Relaxed point defects in ZnSnAl2P4 (I-42m)

Each is one defect in a periodic cell, named by the atoms that it adds and removes. Nearby atoms may have rearranged, and its site needn't be the most stable one. Unless it was free, the lattice is the bulk crystal's, which may come from another functional.

One interstitial Zn atom (Al12P24Sn6Zn7, charge +2), loosely relaxed in r2SCAN:
49
Lattice="2.783 -8.3491 -5.5578 2.783 8.3491 -5.5578 8.3491 -2.783 5.5578" pbc="T T T"
Al 5.579 -2.644 -8.355
Al 5.522 2.81 -8.348
P 4.123 -4.127 -7.068
P 7.012 -1.398 -6.989
P 4.091 1.475 -7.011
Zn 8.339 -2.741 -5.574
Sn 5.55 0.048 -5.573
Sn 11.084 0.023 -5.58
Sn 5.526 -5.542 -5.434
P 4.101 -1.439 -4.167
P 4.057 -7.018 -4.096
P 7.023 -4.067 -4.123
P 12.557 -4.066 -4.132
P 9.652 -1.417 -4.122
P 7.006 1.481 -4.131
P 4.173 4.233 -4.132
Zn 2.751 2.81 -2.88
Al 5.542 -8.317 -2.782
Al 8.314 -5.558 -2.807
Al 5.534 -2.765 -2.824
Al 11.109 -2.734 -2.807
Al 2.711 -0.07 -2.841
Al 8.336 0.034 -2.803
Al 5.644 2.849 -2.795
P 6.872 -6.867 -1.468
P 4.223 -4.22 -1.492
P 9.78 -4.217 -1.511
P 1.271 -1.314 -1.472
P 6.856 -1.301 -1.508
P 4.154 1.394 -1.506
P 9.771 1.373 -1.463
P 9.752 -9.784 -1.448
P 6.898 4.294 -1.446
Sn 8.245 -2.836 -0.12
Sn 2.825 -2.699 -0.116
Zn 11.109 0.044 -0.068
Zn 11.103 -11.099 -0.02
Zn 5.54 -5.543 -0.025
Zn 11.032 -5.501 0.006
Zn 5.579 -0.029 -0.003
Sn 8.34 2.831 -0.023
P 9.773 -6.892 1.412
P 6.863 -4.215 1.425
P 9.688 -1.373 1.385
P 4.198 -1.294 1.421
P 6.857 1.379 1.386
Al 8.324 -5.558 2.734
Al 5.546 -2.747 2.744
Al 8.211 -0.007 2.736

One interstitial Al atom (Al13P24Sn6Zn6, charge +3), loosely relaxed in r2SCAN:
49
Lattice="2.783 -8.3491 -5.5578 2.783 8.3491 -5.5578 8.3491 -2.783 5.5578" pbc="T T T"
Al 5.715 -2.816 -8.346
Al 8.356 -0.015 -8.327
P 4.179 -4.172 -7.024
P 7.016 -1.43 -6.989
P 4.129 1.468 -7.004
Zn 8.345 -2.78 -5.589
Sn 5.563 0.015 -5.554
Zn 8.323 2.783 -5.566
Zn 2.795 -2.772 -5.469
Sn 5.613 -5.654 -5.447
P 9.655 -1.428 -4.167
P 4.141 4.097 -4.158
P 4.081 -7.041 -4.066
P 12.514 -4.186 -4.063
P 7.004 -4.07 -4.136
P 4.129 -1.431 -4.103
P 7.015 1.45 -4.121
Al 2.783 -5.537 -2.765
Al 8.215 -5.533 -2.772
Al 5.551 -2.777 -2.768
Al 11.1 -2.632 -2.795
Al 2.779 -0.019 -2.761
Al 8.346 0.005 -2.819
Al 5.564 2.773 -2.817
Al 11.134 -5.563 -2.707
P 9.747 -4.166 -1.47
P 6.92 -1.323 -1.455
P 9.836 1.297 -1.503
P 4.227 1.356 -1.451
P 6.854 4.253 -1.49
P 9.771 -9.831 -1.426
P 6.876 -6.902 -1.437
P 4.245 -4.224 -1.449
P 1.339 -1.355 -1.437
Sn 8.354 2.778 -0.207
Zn 5.495 -0.062 -0.063
Zn 0.078 0.045 -0.057
Sn 8.346 -8.33 -0.014
Sn 2.813 -2.783 -0.007
Zn 11.139 0.009 -0.025
Sn 8.265 -2.724 0.102
P 9.802 -6.905 1.432
P 9.847 -1.342 1.428
P 6.879 -4.264 1.456
P 4.245 -1.322 1.455
P 6.97 1.396 1.5
Al 8.373 -5.562 2.76
Al 5.557 -2.791 2.762
Al 8.381 -0.143 2.796

One interstitial Al atom (Al13P24Sn6Zn6, charge +2, atomic moments summing to 0.5 μB), relaxed in r2SCAN:
49
Lattice="2.783 -8.3491 -5.5578 2.783 8.3491 -5.5578 8.3491 -2.783 5.5578" pbc="T T T"
Al 5.69 -2.805 -8.344
Al 8.354 -0.013 -8.32
P 4.148 -4.14 -7.019
P 7.026 -1.446 -6.984
P 4.125 1.471 -6.994
Zn 8.336 -2.797 -5.554
Sn 5.564 0.005 -5.561
Zn 8.325 2.79 -5.552
Sn 5.608 -5.657 -5.479
Zn 2.796 -2.773 -5.478
P 4.134 4.105 -4.154
P 4.087 -7.053 -4.067
P 7.005 -4.099 -4.109
P 12.558 -4.149 -4.116
P 4.131 -1.433 -4.104
P 9.663 -1.441 -4.144
P 7.008 1.451 -4.123
Al 2.79 -5.551 -2.765
Al 11.144 -5.555 -2.78
Al 8.236 -5.548 -2.756
Al 5.558 -2.773 -2.767
Al 11.121 -2.663 -2.788
Al 2.789 -0.009 -2.771
Al 8.341 0.003 -2.817
Al 5.556 2.773 -2.813
P 9.783 -4.198 -1.46
P 1.348 -1.348 -1.452
P 6.905 -1.305 -1.454
P 4.25 1.334 -1.45
P 9.843 1.297 -1.513
P 6.845 4.265 -1.494
P 9.773 -9.817 -1.424
P 6.876 -6.902 -1.422
P 4.246 -4.224 -1.449
Sn 8.354 2.78 -0.222
Zn 0.064 0.028 -0.059
Sn 8.346 -8.332 0.003
Sn 2.814 -2.775 -0.009
Zn 5.528 -0.038 -0.047
Zn 11.119 -0.001 -0.005
Sn 8.259 -2.738 0.071
P 9.81 -6.903 1.444
P 9.816 -1.34 1.442
P 6.867 -4.253 1.479
P 4.247 -1.31 1.451
P 6.936 1.374 1.475
Al 8.372 -5.557 2.756
Al 5.553 -2.777 2.77
Al 8.362 -0.113 2.795

One interstitial Sn atom (Al12P24Sn7Zn6, charge +4), loosely relaxed in r2SCAN:
49
Lattice="2.783 -8.3491 -5.5578 2.783 8.3491 -5.5578 8.3491 -2.783 5.5578" pbc="T T T"
Al 5.797 -2.829 -8.366
Al 8.358 -0.027 -8.319
P 4.3 -4.287 -7.044
P 7.027 -1.43 -6.98
P 4.138 1.484 -7
Zn 8.348 -2.782 -5.595
Sn 5.576 0.029 -5.567
Zn 8.314 2.783 -5.562
Sn 5.663 -5.704 -5.373
Zn 2.805 -2.763 -5.339
P 9.637 -1.402 -4.197
P 4.16 4.076 -4.189
P 12.55 -4.147 -4.096
P 7.001 -4.046 -4.144
P 4.164 -1.401 -4.089
P 7.009 1.455 -4.12
P 4.08 -7.052 -4.042
Al 2.789 -5.53 -2.76
Al 8.147 -5.507 -2.767
Al 5.557 -2.779 -2.76
Al 11.089 -2.546 -2.814
Al 2.776 -0.021 -2.759
Al 8.343 0.015 -2.829
Al 5.56 2.767 -2.818
Al 8.322 5.544 -2.79
Sn 11.141 -5.553 -2.6
P 4.256 -4.227 -1.456
P 9.637 -4.038 -1.484
P 6.932 -1.328 -1.465
P 9.838 1.286 -1.512
P 4.22 1.352 -1.452
P 6.834 4.252 -1.492
P 9.756 -9.839 -1.428
P 6.858 -6.9 -1.434
P 1.347 -1.368 -1.445
Sn 8.351 2.774 -0.249
Zn 5.423 -0.151 -0.142
Zn 0.161 0.119 -0.13
Sn 8.337 -8.322 -0.033
Sn 2.824 -2.795 -0.017
Zn 11.131 0.007 -0.037
Sn 8.2 -2.687 0.179
P 9.782 -6.922 1.438
P 9.864 -1.356 1.415
P 6.854 -4.28 1.478
P 4.238 -1.333 1.459
P 6.937 1.366 1.483
Al 8.364 -5.564 2.765
Al 8.398 -0.207 2.786

One interstitial Sn atom (Al12P24Sn7Zn6, charge +2), loosely relaxed in r2SCAN:
49
Lattice="2.783 -8.3491 -5.5578 2.783 8.3491 -5.5578 8.3491 -2.783 5.5578" pbc="T T T"
Al 5.615 -2.739 -8.334
Al 8.306 0.065 -8.285
Al 5.539 2.798 -8.318
P 7.028 -1.424 -6.976
P 4.11 1.449 -6.988
P 4.204 -4.03 -6.925
Zn 2.813 -8.335 -5.551
Zn 2.787 2.786 -5.555
Zn 8.316 2.784 -5.551
Sn 5.512 5.56 -5.608
Sn 5.557 -5.523 -5.484
Zn 2.821 -2.795 -5.494
Zn 8.311 -2.746 -5.505
Sn 5.561 0.009 -5.544
Sn 11.101 0.034 -5.49
P 4.095 -6.987 -4.093
P 7.023 -4.097 -4.063
P 12.632 -4.106 -4.128
P 9.669 -1.451 -4.078
P 4.117 -1.426 -4.083
P 7.01 1.455 -4.096
P 4.106 4.144 -4.119
Al 8.31 -5.58 -2.765
Al 5.526 -2.802 -2.77
Al 11.19 -2.765 -2.823
Al 2.726 -0.02 -2.815
Al 8.362 0.031 -2.781
Al 5.559 2.813 -2.831
Al 11.124 2.781 -2.764
Al 8.214 5.442 -2.613
P 9.964 -4.379 -1.584
P 4.069 1.476 -1.583
P 6.955 -1.39 -1.467
P 1.306 -1.311 -1.46
P 9.752 -9.775 -1.376
P 6.895 -6.882 -1.413
P 4.214 -4.229 -1.431
P 9.805 1.33 -1.439
P 6.799 4.161 -1.335
Zn 5.345 0.205 -0.274
Sn 8.56 -3.023 -0.139
Sn 8.408 2.792 0.001
Sn 6.8 -1.264 1.286
P 9.789 -1.341 1.423
P 9.799 -6.869 1.466
P 6.879 -4.252 1.456
P 4.124 -1.337 1.482
P 6.934 1.388 1.476
Al 8.477 0.087 2.954

One interstitial Sn atom (Al12P24Sn7Zn6, charge +3, atomic moments summing to 0.6 μB), loosely relaxed in r2SCAN:
49
Lattice="2.783 -8.3491 -5.5578 2.783 8.3491 -5.5578 8.3491 -2.783 5.5578" pbc="T T T"
Al 5.763 -2.82 -8.346
Al 8.352 -0.026 -8.318
P 4.256 -4.253 -6.966
P 7.038 -1.445 -6.968
P 4.14 1.485 -6.988
Zn 8.345 -2.803 -5.56
Sn 5.574 0.014 -5.564
Zn 8.317 2.792 -5.555
Sn 5.674 -5.71 -5.414
Zn 2.809 -2.778 -5.387
P 12.619 -4.09 -4.167
P 9.649 -1.426 -4.167
P 4.146 4.089 -4.175
P 4.092 -7.056 -4.06
P 7.01 -4.081 -4.112
P 4.152 -1.413 -4.095
P 7.01 1.454 -4.124
Al 2.797 -5.544 -2.767
Al 5.553 -2.78 -2.766
Al 11.108 -2.586 -2.788
Al 2.78 -0.014 -2.774
Al 8.341 0.009 -2.827
Al 5.557 2.768 -2.821
Al 8.313 5.561 -2.793
Al 8.184 -5.533 -2.743
Sn 11.15 -5.546 -2.7
P 4.249 -4.227 -1.453
P 1.348 -1.354 -1.46
P 6.909 -1.314 -1.474
P 4.241 1.33 -1.465
P 9.842 1.295 -1.526
P 6.83 4.259 -1.498
P 9.75 -9.825 -1.433
P 6.857 -6.906 -1.42
P 9.677 -4.091 -1.398
Sn 8.353 2.782 -0.253
Zn 5.479 -0.095 -0.098
Zn 0.111 0.084 -0.11
Sn 8.337 -8.329 -0.012
Sn 2.813 -2.784 -0.022
Zn 11.12 0.013 -0.025
Sn 8.201 -2.677 0.137
P 9.793 -6.921 1.445
P 4.233 -1.323 1.445
P 9.837 -1.336 1.429
P 6.88 1.317 1.42
P 6.854 -4.257 1.479
Al 8.37 -5.556 2.75
Al 8.376 -0.166 2.799

One interstitial Sn atom (Al12P24Sn7Zn6, charge +1, atomic moments summing to 0.5 μB), loosely relaxed in r2SCAN:
49
Lattice="2.783 -8.3491 -5.5578 2.783 8.3491 -5.5578 8.3491 -2.783 5.5578" pbc="T T T"
Al 5.598 -2.734 -8.328
P 4.196 -4.08 -6.953
P 7.018 -1.4 -6.975
P 4.115 1.487 -7.001
Zn 2.83 -8.293 -5.573
Sn 5.51 5.588 -5.558
Sn 5.588 -5.539 -5.51
Zn 2.848 -2.817 -5.509
Zn 8.264 -2.715 -5.456
Sn 5.546 0.033 -5.548
Sn 11.101 0.073 -5.498
Zn 8.296 2.826 -5.516
P 12.676 -4.083 -4.17
P 4.093 -6.946 -4.083
P 4.121 -1.431 -4.106
P 9.673 -1.411 -4.079
P 6.994 1.469 -4.092
P 4.088 4.137 -4.104
P 7.011 -4.105 -4.036
Al 11.245 -2.722 -2.88
Al 8.376 -5.593 -2.802
Al 2.754 -5.492 -2.758
Al 5.531 -2.776 -2.757
Al 2.729 -0.024 -2.83
Al 8.355 0.055 -2.765
Al 5.539 2.809 -2.801
Al 5.527 -8.247 -2.718
Al 11.087 2.828 -2.724
Al 8.122 5.499 -2.518
P 10.176 -4.47 -1.766
P 4.115 1.403 -1.552
P 6.953 -1.368 -1.486
P 1.322 -1.295 -1.45
P 9.742 -9.753 -1.374
P 6.902 -6.815 -1.401
P 4.21 -4.188 -1.411
P 9.792 1.352 -1.419
P 6.721 4.179 -1.274
Sn 8.564 -3.285 -0.336
Zn 5.398 0.201 -0.137
Zn 11.098 -0.005 0.01
Sn 8.377 2.812 0.02
Sn 6.943 -1.536 1.211
P 9.765 -1.411 1.375
P 6.925 1.322 1.428
P 9.768 -6.811 1.473
P 4.138 -1.298 1.503
P 6.71 -4.251 1.643
Al 8.452 0.05 2.881

P in place of one Zn atom (Al12P25Sn6Zn5, charge +3), relaxed in r2SCAN:
48
Lattice="2.783 -8.3491 -5.5578 2.783 8.3491 -5.5578 8.3491 -2.783 5.5578" pbc="T T T"
Al 5.644 -2.772 -8.338
Al 8.356 -0.079 -8.318
Al 5.475 2.802 -8.324
P 4.108 -4.051 -7.032
P 6.999 -1.443 -6.969
P 4.106 1.449 -6.989
Sn 5.593 -5.516 -5.655
P 2.794 -8.344 -5.555
Zn 2.787 2.794 -5.563
Zn 8.328 2.759 -5.58
Zn 8.317 -2.811 -5.55
Sn 5.533 0.001 -5.526
Sn 11.066 0.037 -5.478
Sn 5.619 5.523 -5.47
P 4.058 -7.054 -4.2
P 12.642 -4.048 -4.205
P 6.973 -4.14 -4.097
P 4.062 -1.453 -4.082
P 9.639 -1.468 -4.113
P 7.015 1.444 -4.123
P 4.116 4.098 -4.102
Al 8.354 -5.563 -2.794
Al 5.543 -2.771 -2.78
Al 11.115 -2.711 -2.775
Al 8.314 -0.008 -2.784
Al 2.796 0.08 -2.788
Al 5.583 2.763 -2.787
Al 11.048 2.78 -2.792
Al 8.363 5.474 -2.777
P 6.895 -6.911 -1.49
P 4.211 -4.24 -1.48
P 9.819 -4.231 -1.492
P 6.887 -1.341 -1.451
P 9.799 1.304 -1.459
P 1.285 -1.275 -1.354
P 4.26 1.326 -1.435
P 6.882 4.225 -1.433
P 9.866 -9.845 -1.347
Sn 8.328 2.733 -0.067
Zn 11.114 -5.531 -0.014
Sn 8.365 -2.777 -0.04
Zn 5.607 0.001 0.004
P 6.904 -4.238 1.397
P 9.807 -1.329 1.42
P 9.792 -6.848 1.451
P 4.3 -1.328 1.484
P 6.927 1.326 1.481
Al 8.439 0.015 2.76

P in place of one Sn atom (Al12P25Sn5Zn6, charge +1), loosely relaxed in r2SCAN:
48
Lattice="2.783 -8.3491 -5.5578 2.783 8.3491 -5.5578 8.3491 -2.783 5.5578" pbc="T T T"
Al 5.521 -2.751 -8.292
Al 8.314 0.037 -8.283
Al 5.618 2.761 -8.295
P 4.104 -4.131 -6.995
P 6.884 -1.318 -6.829
P 4.254 1.325 -6.844
Sn 5.57 -5.568 -5.558
P 5.572 0.014 -5.574
Zn 8.312 2.761 -5.605
Zn 2.822 -2.764 -5.55
Zn 8.361 -2.777 -5.525
Zn 2.777 2.77 -5.533
P 4.276 -1.291 -4.279
P 6.875 1.315 -4.274
P 4.117 -7.02 -4.113
P 7.027 -4.124 -4.109
P 12.599 -4.114 -4.135
P 9.747 -1.459 -4.072
P 4.091 4.167 -4.095
Al 8.358 -5.577 -2.78
Al 5.602 -2.744 -2.825
Al 2.807 0.031 -2.836
Al 8.322 -0.039 -2.815
Al 5.515 2.756 -2.825
Al 8.328 5.562 -2.78
Al 11.176 -2.835 -2.733
P 9.796 -9.81 -1.457
P 4.244 -4.173 -1.47
P 1.362 -1.332 -1.508
P 4.224 1.324 -1.456
P 9.781 1.317 -1.486
P 6.873 4.204 -1.483
P 6.921 -6.904 -1.431
P 9.792 -4.25 -1.426
P 6.88 -1.326 -1.439
Sn 8.387 -8.349 0.009
Sn 2.771 -2.757 -0.007
Sn 8.314 -2.809 -0.002
Zn 0.028 -0.001 -0.038
Zn 5.528 -0.008 0.02
Sn 8.337 2.768 -0.004
P 6.848 -4.268 1.445
P 9.769 -1.343 1.432
P 6.889 1.32 1.442
P 9.845 -6.913 1.485
P 4.179 -1.324 1.494
Al 8.346 -5.576 2.76
Al 8.337 -0.007 2.774

Zn in place of one P atom (Al12P23Sn6Zn7, charge +1), loosely relaxed in r2SCAN:
48
Lattice="2.783 -8.3491 -5.5578 2.783 8.3491 -5.5578 8.3491 -2.783 5.5578" pbc="T T T"
Al 5.607 -2.746 -8.366
Al 8.398 -0.109 -8.083
Al 5.451 2.791 -8.076
P 4.123 -4.044 -7.116
P 7.002 -1.516 -6.9
P 4.042 1.403 -6.879
Sn 5.489 -5.641 -5.747
Zn 2.805 -2.805 -5.602
Zn 8.347 -2.866 -5.476
Sn 5.57 -0.022 -5.488
Sn 11.128 -0.02 -5.499
P 6.937 -4.217 -4.157
Zn 4.121 -7.003 -4.06
P 12.642 -4.028 -4.117
P 4.102 -1.493 -4.114
P 9.674 -1.473 -4.071
P 7.062 1.451 -4.114
P 4.144 4.147 -4.115
Al 8.328 -5.58 -2.822
Al 5.564 -2.83 -2.812
Al 2.835 0.031 -2.836
Al 8.347 -0.002 -2.754
Al 5.628 2.816 -2.817
Al 11.123 -2.789 -2.748
P 4.3 1.362 -1.562
P 9.785 -9.701 -1.504
P 9.781 -4.267 -1.463
P 6.882 -1.362 -1.465
P 1.407 -1.334 -1.502
P 9.824 1.352 -1.451
P 6.921 4.284 -1.459
P 6.931 -6.886 -1.398
P 4.246 -4.225 -1.398
Zn 10.937 5.393 -0.315
Zn 5.569 0.043 -0.071
Zn 5.592 -5.551 0.029
Sn 8.359 -2.781 -0.026
Sn 2.801 -2.749 0.027
Sn 8.377 2.831 -0.029
Zn 11.095 0.045 0.059
P 9.78 -1.327 1.444
P 4.208 -1.224 1.435
P 6.902 1.373 1.38
P 9.882 -6.962 1.45
P 6.924 -4.207 1.458
Al 8.359 0.075 2.711
Al 8.384 -5.579 2.759
Al 5.562 -2.732 2.758

Zn in place of one P atom (Al12P23Sn6Zn7, charge +3), relaxed in r2SCAN:
48
Lattice="2.783 -8.3491 -5.5578 2.783 8.3491 -5.5578 8.3491 -2.783 5.5578" pbc="T T T"
Zn 6.003 0.449 -8.813
Al 5.582 -2.87 -8.303
Al 8.566 -0.101 -8.214
Al 5.435 3.033 -8.196
P 4.175 1.407 -7.054
P 4.095 -4.161 -6.964
P 6.97 -1.39 -7.029
Zn 8.365 -2.827 -5.558
Sn 11.116 -0.007 -5.553
Sn 5.516 -5.634 -5.513
Zn 8.343 2.786 -5.527
Sn 5.567 5.573 -5.52
Sn 5.571 0.016 -5.447
P 6.961 -4.142 -4.109
P 4.095 -1.462 -4.109
P 9.653 -1.445 -4.125
P 7.025 1.481 -4.069
P 4.129 4.095 -4.109
P 12.614 -4.117 -4.047
Al 8.38 -5.542 -2.797
Al 5.569 -2.751 -2.775
Al 11.072 -2.782 -2.791
Al 2.794 0.017 -2.792
Al 8.343 0.003 -2.768
Al 5.549 2.783 -2.737
P 9.778 -9.752 -1.483
P 1.376 -1.361 -1.469
P 6.913 -1.329 -1.45
P 9.832 1.336 -1.479
P 6.906 4.25 -1.458
P 6.918 -6.846 -1.429
P 4.267 -4.204 -1.413
P 9.799 -4.221 -1.45
P 4.213 1.309 -1.407
Zn 10.945 5.38 -0.266
Sn 8.354 2.767 -0.06
Zn 11.145 -5.538 -0.04
Sn 8.351 -2.775 -0.011
Zn 5.622 0.023 -0.028
Zn 11.104 0.041 0.012
P 9.799 -6.866 1.381
P 6.908 -4.22 1.435
P 4.279 -1.315 1.405
P 9.822 -1.34 1.42
P 6.932 1.363 1.437
Al 8.382 0.005 2.738
Al 8.347 -5.551 2.751
Al 5.577 -2.789 2.762

Zn in place of one P atom (Al12P23Sn6Zn7, charge -1, atomic moments summing to 0.9 μB), relaxed in r2SCAN:
48
Lattice="2.783 -8.3491 -5.5578 2.783 8.3491 -5.5578 8.3491 -2.783 5.5578" pbc="T T T"
Al 5.586 -2.751 -8.35
Al 8.35 -0.045 -8.252
Al 5.511 2.764 -8.243
P 4.145 -4.079 -7.07
P 7.029 -1.496 -6.943
P 4.058 1.446 -6.92
Sn 5.478 -5.663 -5.583
Zn 2.817 -2.803 -5.584
Zn 8.36 -2.819 -5.505
Sn 5.582 -0.003 -5.547
Zn 4.018 -7.108 -4.068
P 7.004 -4.157 -4.144
P 12.602 -4.075 -4.132
P 4.126 -1.458 -4.117
P 9.702 -1.447 -4.091
P 7.052 1.462 -4.125
P 4.138 4.149 -4.116
Al 8.325 -5.572 -2.799
Al 5.58 -2.822 -2.81
Al 11.142 -2.781 -2.761
Al 2.823 0.022 -2.795
Al 8.358 0.006 -2.775
Al 5.601 2.801 -2.802
P 9.784 -9.752 -1.487
P 9.799 -4.252 -1.455
P 1.36 -1.329 -1.486
P 6.901 -1.348 -1.465
P 4.279 1.367 -1.514
P 6.921 4.26 -1.456
P 6.923 -6.917 -1.429
P 4.226 -4.226 -1.438
P 9.802 1.359 -1.443
Sn 8.376 -8.339 0.03
Zn 5.587 -5.56 -0.024
Sn 8.363 -2.78 -0.014
Sn 2.803 -2.75 -0.002
Zn 5.556 0.014 -0.048
Zn 11.101 0.033 0.046
Sn 8.342 2.803 0.012
P 6.909 -4.221 1.44
P 4.242 -1.3 1.444
P 6.879 1.333 1.424
P 9.83 -6.893 1.463
P 9.785 -1.326 1.459
Al 8.364 -5.562 2.761
Al 5.571 -2.757 2.754
Al 8.353 0.047 2.765
Zn 8.264 -2.842 5.411

Zn in place of one P atom (Al12P23Sn6Zn7, charge -3), loosely relaxed in r2SCAN:
48
Lattice="2.783 -8.3491 -5.5578 2.783 8.3491 -5.5578 8.3491 -2.783 5.5578" pbc="T T T"
Al 5.558 -2.756 -8.316
Al 8.352 -0.025 -8.343
Al 5.524 2.777 -8.331
P 4.135 -4.117 -7.029
P 7.049 -1.505 -6.94
P 4.048 1.475 -6.914
Zn 2.806 -2.819 -5.561
Sn 5.584 -0.003 -5.574
Zn 8.345 -2.833 -5.484
Sn 5.352 -5.772 -5.378
P 12.633 -4.053 -4.152
P 7.008 -4.167 -4.106
P 4.134 -1.456 -4.113
P 9.705 -1.451 -4.079
P 7.024 1.454 -4.1
P 4.107 4.133 -4.091
Zn 3.894 -7.222 -3.944
Al 8.294 -5.596 -2.756
Al 5.572 -2.841 -2.791
Al 11.164 -2.778 -2.759
Al 2.809 -0.001 -2.771
Al 8.351 -0.004 -2.762
Al 5.55 2.772 -2.755
Al 11.104 2.788 -2.782
Al 8.336 5.548 -2.795
P 9.765 -9.81 -1.491
P 1.333 -1.355 -1.499
P 4.212 1.358 -1.456
P 6.907 -6.967 -1.401
P 9.805 -4.258 -1.449
P 4.189 -4.236 -1.436
P 6.892 -1.356 -1.447
P 9.764 1.359 -1.411
P 6.906 4.22 -1.43
Sn 8.41 -8.349 0.04
Zn 5.552 -5.586 -0.04
Sn 2.784 -2.756 0.011
Sn 8.352 -2.802 -0.003
Zn 5.503 -0.02 -0.034
Zn 11.071 0.008 0.067
Sn 8.307 2.785 0.099
P 6.877 -4.248 1.432
P 9.781 -6.842 1.502
P 4.261 -1.366 1.47
P 9.753 -1.347 1.489
P 6.818 1.28 1.461
Al 8.316 0.028 2.809
Zn 8.36 -2.775 5.435

Zn in place of one P atom (Al12P23Sn6Zn7, charge +2, atomic moments summing to 0.6 μB), loosely relaxed in r2SCAN:
48
Lattice="2.783 -8.3491 -5.5578 2.783 8.3491 -5.5578 8.3491 -2.783 5.5578" pbc="T T T"
Zn 5.999 0.442 -8.791
Al 5.585 -2.86 -8.301
Al 8.508 -0.094 -8.221
Al 5.446 2.957 -8.208
P 4.122 -4.14 -6.983
P 6.993 -1.431 -6.997
P 4.127 1.42 -7.003
Zn 2.82 -2.763 -5.601
Sn 11.113 -0.002 -5.554
Sn 5.446 -5.703 -5.471
Zn 8.363 -2.853 -5.529
Sn 5.576 0.009 -5.459
Zn 8.342 2.784 -5.539
P 6.969 -4.15 -4.128
P 12.611 -4.108 -4.055
P 4.106 -1.458 -4.102
P 9.657 -1.446 -4.122
P 7.029 1.482 -4.077
P 4.14 4.113 -4.114
Al 8.366 -5.53 -2.808
Al 5.592 -2.77 -2.794
Al 11.075 -2.778 -2.781
Al 2.821 0.036 -2.786
Al 8.345 0.005 -2.772
Al 5.553 2.787 -2.743
P 9.782 -9.741 -1.484
P 1.38 -1.347 -1.48
P 6.913 -1.329 -1.453
P 9.828 1.344 -1.472
P 6.914 4.265 -1.468
P 6.914 -6.855 -1.444
P 4.261 -4.216 -1.437
P 9.803 -4.23 -1.446
P 4.233 1.34 -1.427
Zn 10.942 5.382 -0.258
Sn 8.346 2.78 -0.056
Sn 2.789 -2.777 0.014
Sn 8.357 -2.771 -0.015
Zn 5.613 0.039 -0.041
Zn 11.092 0.046 0.037
P 9.816 -6.882 1.387
P 6.909 -4.219 1.431
P 4.261 -1.299 1.4
P 9.809 -1.337 1.435
P 6.93 1.365 1.439
Al 8.357 -5.553 2.748
Al 5.579 -2.77 2.752
Al 8.389 0.033 2.754

Zn in place of one P atom (Al12P23Sn6Zn7, charge -2, atomic moments summing to 0.4 μB), loosely relaxed in r2SCAN:
48
Lattice="2.783 -8.3491 -5.5578 2.783 8.3491 -5.5578 8.3491 -2.783 5.5578" pbc="T T T"
Al 5.579 -2.76 -8.304
Al 8.349 -0.092 -8.343
Al 5.45 2.763 -8.346
P 4.137 -4.102 -7.036
P 7.05 -1.524 -6.916
P 4.036 1.463 -6.9
Zn 2.801 -2.816 -5.567
Sn 5.581 -0.008 -5.564
Sn 5.405 -5.736 -5.475
Zn 8.338 -2.854 -5.468
Sn 11.142 0.017 -5.516
P 6.982 -4.189 -4.106
P 12.608 -4.069 -4.102
P 4.122 -1.459 -4.113
P 9.696 -1.457 -4.071
P 7.034 1.449 -4.107
P 4.122 4.139 -4.087
Zn 3.97 -7.163 -3.946
Al 8.293 -5.601 -2.76
Al 5.554 -2.844 -2.794
Al 2.817 0.01 -2.773
Al 8.349 -0.003 -2.759
Al 5.576 2.777 -2.77
Al 11.106 2.802 -2.771
Al 8.35 5.552 -2.782
Al 11.136 -2.777 -2.73
P 9.765 -9.771 -1.465
P 4.174 -4.26 -1.459
P 6.889 -1.363 -1.456
P 1.348 -1.332 -1.464
P 4.251 1.356 -1.473
P 6.882 -6.968 -1.431
P 9.784 -4.263 -1.441
P 9.783 1.351 -1.408
P 6.91 4.23 -1.425
Zn 5.553 -5.584 -0.041
Sn 2.8 -2.773 0.009
Sn 8.344 -2.796 0.003
Zn 5.539 -0.013 -0.029
Zn 11.081 0.009 0.083
Sn 8.331 2.794 0.063
P 6.878 -4.244 1.441
P 9.757 -6.84 1.482
P 4.279 -1.375 1.458
P 9.752 -1.345 1.492
P 6.856 1.314 1.453
Al 8.33 0.038 2.803
Zn 8.271 -2.819 5.444

Zn in place of one Sn atom (Al12P24Sn5Zn7, charge -2), relaxed in r2SCAN:
48
Lattice="2.783 -8.3491 -5.5578 2.783 8.3491 -5.5578 8.3491 -2.783 5.5578" pbc="T T T"
Zn 5.569 -0.007 -11.102
Al 5.618 -2.746 -8.297
Al 8.305 -0.05 -8.294
Al 5.516 2.743 -8.291
P 4.121 -4.113 -7.008
P 6.943 -1.379 -6.942
P 4.186 1.375 -6.942
Sn 5.563 -5.572 -5.555
Zn 8.312 -2.734 -5.601
Zn 5.562 -0.005 -5.565
Zn 2.836 2.749 -5.6
Sn 5.565 5.544 -5.559
Zn 2.822 -2.742 -5.52
Sn 11.119 0.006 -5.546
Zn 8.291 2.738 -5.521
P 4.186 -1.376 -4.176
P 6.939 1.367 -4.18
P 4.117 -7.014 -4.095
P 7.016 -4.109 -4.116
P 12.579 -4.118 -4.094
P 9.677 -1.451 -4.103
P 4.115 4.112 -4.098
Al 8.339 -5.561 -2.776
Al 5.513 -2.751 -2.827
Al 2.824 -0.045 -2.824
Al 8.305 0.041 -2.826
Al 5.613 2.737 -2.831
Al 11.133 2.774 -2.776
Al 8.342 5.557 -2.781
Al 11.167 -2.731 -2.739
P 4.233 -4.236 -1.46
P 9.801 -4.229 -1.452
P 6.897 -1.342 -1.464
P 4.227 1.34 -1.461
P 9.793 -9.797 -1.444
P 6.89 -6.903 -1.449
P 1.34 -1.333 -1.449
P 9.796 1.32 -1.449
P 6.888 4.227 -1.448
Sn 8.347 -2.779 -0.007
Zn 5.557 -0.008 -0.018
Sn 8.359 2.79 -0.006
P 9.809 -6.897 1.446
P 6.896 -4.24 1.442
P 4.227 -1.334 1.447
P 9.807 -1.334 1.444
P 6.897 1.334 1.443
Al 8.359 -0.002 2.777
